Relaxed structures from a DFT study of these cases:
- the reaction Sn(OCH3)* + CH3OH(g) → Sn(OCH3)2* + H* (on O) at a top Sn atom (originally bonded to 5 O) on bare rutile SnO2(110)
- a top Sn atom (originally bonded to 5 O) carrying 1 OCH3 (the surface has 1 H on its O atoms) on bare rutile SnO2(110)
- a top Sn atom (originally bonded to 5 O) carrying 2 OCH3 (the surface has 2 H on its O atoms) on bare rutile SnO2(110)

They can include metastable forms and reference structures, such as a clean host or a free molecule. Learned potentials proposed many of the starting structures, and made any amorphous part.

A slab (C2H8O98Sn48), relaxed in r2SCAN+rVV10 with the first 72 atoms held:
156
Lattice="11.7086 0 0 4.0184 10.9974 0 0 0 32.5" pbc="T T F"
O 7.163 0.916 6
O 9.784 2.749 6
O 12.405 4.582 6
O 3.318 6.415 6
O 5.939 8.248 6
O 8.56 10.081 6
Sn 5.852 0 7.164
Sn 8.473 1.833 7.164
Sn 11.095 3.666 7.164
Sn 13.716 5.498 7.164
Sn 4.628 7.331 7.164
Sn 7.25 9.164 7.164
O 9.682 0.104 7.285
O 4.644 1.728 7.286
O 12.303 1.937 7.285
O 7.265 3.561 7.286
O 3.216 3.77 7.285
O 9.886 5.394 7.286
O 5.837 5.603 7.285
O 12.507 7.226 7.286
O 8.458 7.436 7.285
O 3.42 9.059 7.286
O 11.079 9.269 7.285
O 6.041 10.892 7.286
Sn 11.706 0 7.57
Sn 2.619 1.833 7.57
Sn 5.24 3.666 7.57
Sn 7.861 5.498 7.57
Sn 10.482 7.331 7.57
Sn 13.104 9.164 7.57
O 7.163 0.916 8.616
O 9.784 2.749 8.616
O 12.405 4.582 8.616
O 3.318 6.415 8.616
O 5.939 8.248 8.616
O 8.56 10.08 8.616
O 11.706 0 9.556
O 2.619 1.833 9.556
O 5.24 3.666 9.556
O 7.861 5.499 9.556
O 10.482 7.332 9.556
O 13.103 9.165 9.556
Sn 7.163 0.916 10.634
Sn 9.784 2.749 10.634
Sn 12.405 4.582 10.634
Sn 3.317 6.415 10.634
Sn 5.939 8.248 10.634
Sn 8.56 10.081 10.634
O 9.226 0.756 10.745
O 5.099 1.077 10.744
O 11.847 2.589 10.745
O 7.72 2.91 10.744
O 2.76 4.421 10.745
O 10.341 4.743 10.744
O 5.381 6.254 10.745
O 12.962 6.576 10.744
O 8.002 8.087 10.745
O 3.875 8.409 10.744
O 10.623 9.92 10.745
O 6.496 10.242 10.744
Sn 1.308 0.916 10.898
Sn 3.929 2.749 10.898
Sn 6.551 4.582 10.898
Sn 9.172 6.415 10.898
Sn 11.793 8.248 10.898
Sn 14.414 10.081 10.898
O 11.706 0 12.166
O 2.619 1.833 12.166
O 5.24 3.666 12.166
O 7.861 5.498 12.166
O 10.482 7.331 12.166
O 13.104 9.164 12.166
O 7.164 0.92 12.71
O 9.823 2.778 12.735
O 3.278 6.387 12.735
O 5.937 8.245 12.71
O 8.56 10.081 12.715
O 12.405 4.583 12.758
Sn 5.857 0.003 13.978
Sn 8.493 1.843 13.953
Sn 4.608 7.322 13.953
Sn 7.244 9.162 13.978
O 9.642 0.156 14.13
O 4.684 1.668 14.143
O 7.31 3.507 14.124
Sn 11.13 3.696 14.096
Sn 13.68 5.468 14.096
O 5.791 5.658 14.123
O 8.417 7.497 14.142
O 3.459 9.009 14.13
O 11.041 9.33 14.139
O 6.078 10.832 14.14
Sn 11.702 0.002 14.24
Sn 2.617 1.832 14.24
O 12.272 1.986 14.164
Sn 5.248 3.664 14.23
O 3.188 3.813 14.17
O 9.913 5.352 14.171
Sn 7.853 5.501 14.23
O 12.538 7.179 14.165
Sn 10.484 7.333 14.24
Sn 13.107 9.163 14.24
O 7.175 0.923 15.311
O 9.776 2.714 15.327
O 3.325 6.45 15.327
O 5.926 8.241 15.311
O 8.56 10.081 15.315
O 12.405 4.582 15.489
O 5.293 3.65 16.245
O 7.807 5.516 16.245
O 2.633 1.783 16.264
O 10.468 7.383 16.264
O 13.114 9.174 16.263
O 15.714 10.989 16.263
Sn 7.171 0.92 17.289
Sn 9.784 2.752 17.297
Sn 3.317 6.413 17.297
Sn 5.93 8.244 17.289
Sn 8.56 10.081 17.29
O 2.774 4.479 17.454
O 10.327 4.686 17.453
O 9.189 0.81 17.602
O 5.143 1.022 17.567
Sn 3.955 2.757 17.61
O 7.756 2.853 17.617
O 5.345 6.312 17.618
Sn 9.146 6.407 17.609
O 7.958 8.142 17.568
O 3.912 8.355 17.601
O 10.583 9.982 17.592
O 6.536 10.18 17.591
Sn 1.292 0.894 17.668
O 11.777 2.613 17.684
Sn 6.55 4.582 17.723
O 13.033 6.552 17.683
Sn 11.809 8.271 17.668
Sn 14.414 10.081 17.733
Sn 12.405 4.582 17.805
O 2.682 1.77 18.844
O 10.419 7.394 18.844
O 5.222 3.647 18.864
O 7.879 5.517 18.864
O 13.071 9.193 18.889
O 4.049 10.969 18.889
H 2.044 2.846 19.478
H 11.056 6.319 19.476
O 1.56 3.743 19.714
O 11.541 5.422 19.712
H 3.471 4.392 20.254
H 9.631 4.792 20.273
H 10.938 3.566 20.389
H 2.147 5.595 20.412
C 2.425 4.548 20.531
C 10.679 4.616 20.53
H 2.278 4.273 21.577
H 10.848 4.87 21.578

A slab (C2H8O98Sn48), relaxed in r2SCAN+rVV10 with the first 72 atoms held:
156
Lattice="11.7086 0 0 4.0184 10.9974 0 0 0 32.5" pbc="T T F"
O 7.163 0.916 6
O 9.784 2.749 6
O 12.405 4.582 6
O 3.318 6.415 6
O 5.939 8.248 6
O 8.56 10.081 6
Sn 5.852 0 7.164
Sn 8.473 1.833 7.164
Sn 11.095 3.666 7.164
Sn 13.716 5.498 7.164
Sn 4.628 7.331 7.164
Sn 7.25 9.164 7.164
O 9.682 0.104 7.285
O 4.644 1.728 7.286
O 12.303 1.937 7.285
O 7.265 3.561 7.286
O 3.216 3.77 7.285
O 9.886 5.394 7.286
O 5.837 5.603 7.285
O 12.507 7.226 7.286
O 8.458 7.436 7.285
O 3.42 9.059 7.286
O 11.079 9.269 7.285
O 6.041 10.892 7.286
Sn 11.706 0 7.57
Sn 2.619 1.833 7.57
Sn 5.24 3.666 7.57
Sn 7.861 5.498 7.57
Sn 10.482 7.331 7.57
Sn 13.104 9.164 7.57
O 7.163 0.916 8.616
O 9.784 2.749 8.616
O 12.405 4.582 8.616
O 3.318 6.415 8.616
O 5.939 8.248 8.616
O 8.56 10.08 8.616
O 11.706 0 9.556
O 2.619 1.833 9.556
O 5.24 3.666 9.556
O 7.861 5.499 9.556
O 10.482 7.332 9.556
O 13.103 9.165 9.556
Sn 7.163 0.916 10.634
Sn 9.784 2.749 10.634
Sn 12.405 4.582 10.634
Sn 3.317 6.415 10.634
Sn 5.939 8.248 10.634
Sn 8.56 10.081 10.634
O 9.226 0.756 10.745
O 5.099 1.077 10.744
O 11.847 2.589 10.745
O 7.72 2.91 10.744
O 2.76 4.421 10.745
O 10.341 4.743 10.744
O 5.381 6.254 10.745
O 12.962 6.576 10.744
O 8.002 8.087 10.745
O 3.875 8.409 10.744
O 10.623 9.92 10.745
O 6.496 10.242 10.744
Sn 1.308 0.916 10.898
Sn 3.929 2.749 10.898
Sn 6.551 4.582 10.898
Sn 9.172 6.415 10.898
Sn 11.793 8.248 10.898
Sn 14.414 10.081 10.898
O 11.706 0 12.166
O 2.619 1.833 12.166
O 5.24 3.666 12.166
O 7.861 5.498 12.166
O 10.482 7.331 12.166
O 13.104 9.164 12.166
O 7.154 0.924 12.722
O 9.78 2.758 12.711
O 12.413 4.606 12.739
O 3.311 6.409 12.737
O 5.922 8.25 12.727
O 8.553 10.09 12.721
Sn 5.849 0.005 13.99
Sn 8.467 1.837 13.992
Sn 11.094 3.66 13.98
Sn 4.624 7.325 14.025
Sn 7.244 9.159 13.983
O 9.64 0.171 14.094
O 7.3 3.509 14.135
Sn 2.019 5.517 14.062
O 5.814 5.662 14.121
O 8.414 7.49 14.114
O 3.452 9.002 14.131
O 11.034 9.331 14.124
O 6.078 10.834 14.15
O 4.683 1.679 14.151
Sn 2.628 1.815 14.24
O 12.277 1.984 14.158
Sn 5.239 3.683 14.234
O 3.168 3.808 14.18
O 9.94 5.354 14.182
Sn 7.867 5.497 14.247
O 12.525 7.177 14.174
Sn 13.102 9.175 14.228
Sn 15.715 10.991 14.229
Sn 10.468 7.349 14.251
O 7.149 0.917 15.344
O 9.763 2.761 15.304
O 12.395 4.531 15.349
O 5.968 8.251 15.349
O 8.555 10.084 15.328
O 3.372 6.399 15.371
H 12.814 3.926 15.992
O 5.265 3.698 16.246
O 13.063 9.308 16.224
O 15.694 10.953 16.233
O 2.654 1.771 16.294
O 7.851 5.528 16.268
O 10.334 7.496 16.287
O 12.927 6.633 17.086
Sn 7.149 0.968 17.334
Sn 9.867 2.756 17.296
Sn 5.927 8.258 17.339
Sn 8.535 10.124 17.308
Sn 3.251 6.4 17.433
O 11.828 2.614 17.468
O 2.558 4.445 17.469
O 9.172 0.831 17.615
Sn 1.206 0.936 17.604
O 5.091 1.081 17.614
Sn 3.884 2.882 17.597
O 7.776 2.897 17.599
O 10.375 4.68 17.632
O 5.342 6.331 17.636
Sn 11.823 8.304 17.581
O 3.909 8.385 17.558
O 6.515 10.233 17.612
Sn 6.554 4.616 17.737
Sn 9.186 6.383 17.678
O 7.986 8.179 17.715
O 10.547 10.002 17.68
Sn 14.403 10.089 17.725
Sn 12.287 5.23 18.408
O 10.876 6.916 18.799
O 0.007 0.008 18.882
O 2.555 1.903 18.925
O 5.177 3.706 18.859
O 7.869 5.554 18.905
O 13.05 9.193 18.851
O 2.33 6.297 19.313
H 2.058 2.556 19.456
H 10.986 2.489 20.008
O 12.354 4.067 19.994
H 10.285 4.102 20.381
H 3.634 5.071 20.401
C 11.164 3.46 20.492
C 3.019 5.967 20.523
H 3.654 6.809 20.806
H 2.28 5.8 21.306
H 11.317 3.274 21.557

A slab (C2H8O98Sn48), relaxed in r2SCAN+rVV10 with the first 72 atoms held:
156
Lattice="11.7086 0 0 4.0184 10.9974 0 0 0 32.5" pbc="T T F"
O 7.163 0.916 6
O 9.784 2.749 6
O 12.405 4.582 6
O 3.318 6.415 6
O 5.939 8.248 6
O 8.56 10.081 6
Sn 5.852 0 7.164
Sn 8.473 1.833 7.164
Sn 11.095 3.666 7.164
Sn 13.716 5.498 7.164
Sn 4.628 7.331 7.164
Sn 7.25 9.164 7.164
O 9.682 0.104 7.285
O 4.644 1.728 7.286
O 12.303 1.937 7.285
O 7.265 3.561 7.286
O 3.216 3.77 7.285
O 9.886 5.394 7.286
O 5.837 5.603 7.285
O 12.507 7.226 7.286
O 8.458 7.436 7.285
O 3.42 9.059 7.286
O 11.079 9.269 7.285
O 6.041 10.892 7.286
Sn 11.706 0 7.57
Sn 2.619 1.833 7.57
Sn 5.24 3.666 7.57
Sn 7.861 5.498 7.57
Sn 10.482 7.331 7.57
Sn 13.104 9.164 7.57
O 7.163 0.916 8.616
O 9.784 2.749 8.616
O 12.405 4.582 8.616
O 3.318 6.415 8.616
O 5.939 8.248 8.616
O 8.56 10.08 8.616
O 11.706 0 9.556
O 2.619 1.833 9.556
O 5.24 3.666 9.556
O 7.861 5.499 9.556
O 10.482 7.332 9.556
O 13.103 9.165 9.556
Sn 7.163 0.916 10.634
Sn 9.784 2.749 10.634
Sn 12.405 4.582 10.634
Sn 3.317 6.415 10.634
Sn 5.939 8.248 10.634
Sn 8.56 10.081 10.634
O 9.226 0.756 10.745
O 5.099 1.077 10.744
O 11.847 2.589 10.745
O 7.72 2.91 10.744
O 2.76 4.421 10.745
O 10.341 4.743 10.744
O 5.381 6.254 10.745
O 12.962 6.576 10.744
O 8.002 8.087 10.745
O 3.875 8.409 10.744
O 10.623 9.92 10.745
O 6.496 10.242 10.744
Sn 1.308 0.916 10.898
Sn 3.929 2.749 10.898
Sn 6.551 4.582 10.898
Sn 9.172 6.415 10.898
Sn 11.793 8.248 10.898
Sn 14.414 10.081 10.898
O 11.706 0 12.166
O 2.619 1.833 12.166
O 5.24 3.666 12.166
O 7.861 5.498 12.166
O 10.482 7.331 12.166
O 13.104 9.164 12.166
O 7.151 0.922 12.715
O 9.781 2.743 12.705
O 3.323 6.414 12.741
O 5.913 8.245 12.719
O 8.553 10.094 12.713
O 12.425 4.605 12.759
Sn 8.46 1.833 13.984
Sn 11.082 3.663 13.962
Sn 7.244 9.156 13.962
Sn 9.871 10.995 13.987
O 9.631 0.166 14.112
O 4.686 1.677 14.14
O 7.303 3.51 14.116
Sn 2.037 5.533 14.057
O 5.807 5.665 14.134
Sn 4.619 7.331 14.053
O 8.414 7.487 14.106
O 3.448 9.012 14.135
O 11.04 9.33 14.112
O 6.072 10.838 14.136
Sn 11.691 0.003 14.226
Sn 2.643 1.796 14.225
O 12.282 2.006 14.153
Sn 5.24 3.684 14.232
O 3.157 3.809 14.18
O 9.953 5.343 14.166
O 12.526 7.158 14.184
Sn 7.869 5.497 14.253
Sn 10.467 7.35 14.257
Sn 13.1 9.164 14.256
O 7.145 0.924 15.333
O 9.767 2.759 15.297
O 5.964 8.289 15.316
O 8.55 10.088 15.313
O 12.445 4.459 15.444
O 3.322 6.427 15.404
H 12.999 3.688 15.67
O 11.661 0.019 16.225
O 5.281 3.662 16.231
O 2.607 1.828 16.28
O 7.897 5.492 16.262
O 10.394 7.423 16.267
O 13.056 9.219 16.26
Sn 7.133 0.959 17.323
Sn 9.778 2.769 17.283
Sn 5.922 8.288 17.305
Sn 8.553 10.102 17.299
O 2.651 4.423 17.417
O 5.395 6.348 17.437
O 12.91 6.528 17.424
O 11.798 2.645 17.456
Sn 3.292 6.428 17.509
O 3.93 8.443 17.478
O 9.166 0.834 17.586
Sn 1.223 0.923 17.607
O 5.074 1.064 17.597
Sn 3.936 2.847 17.609
O 7.741 2.888 17.588
O 7.942 8.191 17.629
O 10.564 10.02 17.634
O 6.528 10.265 17.597
Sn 6.543 4.644 17.715
O 10.325 4.684 17.65
Sn 9.154 6.436 17.718
Sn 11.788 8.243 17.705
Sn 14.389 10.086 17.711
Sn 12.367 4.65 17.917
O 5.222 3.68 18.845
O 11.683 0.058 18.86
O 2.546 1.924 18.906
O 7.828 5.561 18.899
O 10.503 7.296 18.885
O 13.084 9.179 18.877
H 2.078 2.593 19.46
O 3.205 6.299 19.464
O 12.612 4.096 19.794
H 5.044 7.099 20.064
H 10.928 2.916 20.214
C 3.968 7.135 20.304
H 3.625 8.176 20.277
C 11.45 3.817 20.572
H 10.754 4.66 20.581
H 3.862 6.764 21.326
H 11.78 3.623 21.593

A slab (C2H8O98Sn48), relaxed in r2SCAN+rVV10 with the first 72 atoms held:
156
Lattice="11.7086 0 0 4.0184 10.9974 0 0 0 32.5" pbc="T T F"
O 7.163 0.916 6
O 9.784 2.749 6
O 12.405 4.582 6
O 3.318 6.415 6
O 5.939 8.248 6
O 8.56 10.081 6
Sn 5.852 0 7.164
Sn 8.473 1.833 7.164
Sn 11.095 3.666 7.164
Sn 13.716 5.498 7.164
Sn 4.628 7.331 7.164
Sn 7.25 9.164 7.164
O 9.682 0.104 7.285
O 4.644 1.728 7.286
O 12.303 1.937 7.285
O 7.265 3.561 7.286
O 3.216 3.77 7.285
O 9.886 5.394 7.286
O 5.837 5.603 7.285
O 12.507 7.226 7.286
O 8.458 7.436 7.285
O 3.42 9.059 7.286
O 11.079 9.269 7.285
O 6.041 10.892 7.286
Sn 11.706 0 7.57
Sn 2.619 1.833 7.57
Sn 5.24 3.666 7.57
Sn 7.861 5.498 7.57
Sn 10.482 7.331 7.57
Sn 13.104 9.164 7.57
O 7.163 0.916 8.616
O 9.784 2.749 8.616
O 12.405 4.582 8.616
O 3.318 6.415 8.616
O 5.939 8.248 8.616
O 8.56 10.08 8.616
O 11.706 0 9.556
O 2.619 1.833 9.556
O 5.24 3.666 9.556
O 7.861 5.499 9.556
O 10.482 7.332 9.556
O 13.103 9.165 9.556
Sn 7.163 0.916 10.634
Sn 9.784 2.749 10.634
Sn 12.405 4.582 10.634
Sn 3.317 6.415 10.634
Sn 5.939 8.248 10.634
Sn 8.56 10.081 10.634
O 9.226 0.756 10.745
O 5.099 1.077 10.744
O 11.847 2.589 10.745
O 7.72 2.91 10.744
O 2.76 4.421 10.745
O 10.341 4.743 10.744
O 5.381 6.254 10.745
O 12.962 6.576 10.744
O 8.002 8.087 10.745
O 3.875 8.409 10.744
O 10.623 9.92 10.745
O 6.496 10.242 10.744
Sn 1.308 0.916 10.898
Sn 3.929 2.749 10.898
Sn 6.551 4.582 10.898
Sn 9.172 6.415 10.898
Sn 11.793 8.248 10.898
Sn 14.414 10.081 10.898
O 11.706 0 12.166
O 2.619 1.833 12.166
O 5.24 3.666 12.166
O 7.861 5.498 12.166
O 10.482 7.331 12.166
O 13.104 9.164 12.166
O 7.164 0.905 12.715
O 9.776 2.751 12.707
O 3.317 6.424 12.74
O 5.925 8.228 12.719
O 8.568 10.072 12.712
O 12.43 4.594 12.757
Sn 5.85 0.003 13.987
Sn 8.468 1.823 13.986
Sn 11.087 3.656 13.964
Sn 7.239 9.163 13.962
O 9.646 0.16 14.113
O 4.686 1.672 14.115
O 7.304 3.493 14.114
Sn 2.048 5.516 14.052
O 5.801 5.648 14.132
Sn 4.624 7.324 14.052
O 8.415 7.485 14.132
O 3.466 9.011 14.136
O 11.044 9.328 14.137
O 6.074 10.836 14.11
O 12.277 2.018 14.161
O 3.157 3.813 14.18
O 9.943 5.352 14.156
Sn 7.859 5.484 14.227
O 12.521 7.161 14.182
Sn 10.454 7.368 14.227
Sn 13.119 9.16 14.23
Sn 11.707 0.008 14.251
Sn 2.629 1.815 14.258
Sn 5.237 3.665 14.256
O 7.164 0.897 15.333
O 9.786 2.733 15.301
O 5.986 8.257 15.315
O 8.565 10.067 15.313
O 12.311 4.653 15.438
O 3.331 6.411 15.4
H 11.789 5.443 15.676
O 7.863 5.45 16.227
O 13.108 9.215 16.229
O 11.71 0.038 16.26
O 2.667 1.733 16.268
O 5.267 3.61 16.262
O 10.459 7.336 16.282
Sn 7.189 0.881 17.324
Sn 9.801 2.742 17.288
Sn 5.968 8.219 17.304
Sn 8.579 10.063 17.299
O 12.914 6.472 17.375
O 3.964 8.393 17.431
O 2.702 4.402 17.473
O 10.386 4.686 17.464
O 5.421 6.295 17.475
Sn 3.308 6.398 17.503
O 9.208 0.786 17.598
O 5.168 0.985 17.625
O 11.786 2.593 17.642
O 7.774 2.833 17.578
Sn 9.145 6.333 17.611
O 8.03 8.11 17.603
Sn 11.884 8.219 17.602
O 10.606 9.904 17.607
O 6.571 10.152 17.62
Sn 1.32 0.894 17.72
Sn 3.924 2.745 17.707
Sn 6.54 4.561 17.716
Sn 14.466 10.058 17.706
Sn 12.445 4.524 17.931
O 13.132 9.111 18.841
O 2.595 1.86 18.888
O 5.262 3.616 18.88
O 7.895 5.469 18.861
O 10.541 7.235 18.906
O 4.061 10.94 18.897
O 3.198 6.34 19.466
H 10.986 6.581 19.491
O 11.953 4.891 19.794
H 5.033 7.171 20.037
H 3.605 8.234 20.245
C 3.959 7.198 20.286
H 12.859 3.336 20.864
C 12.748 4.423 20.897
H 2.026 4.889 20.886
H 3.872 6.842 21.316
H 12.216 4.701 21.807
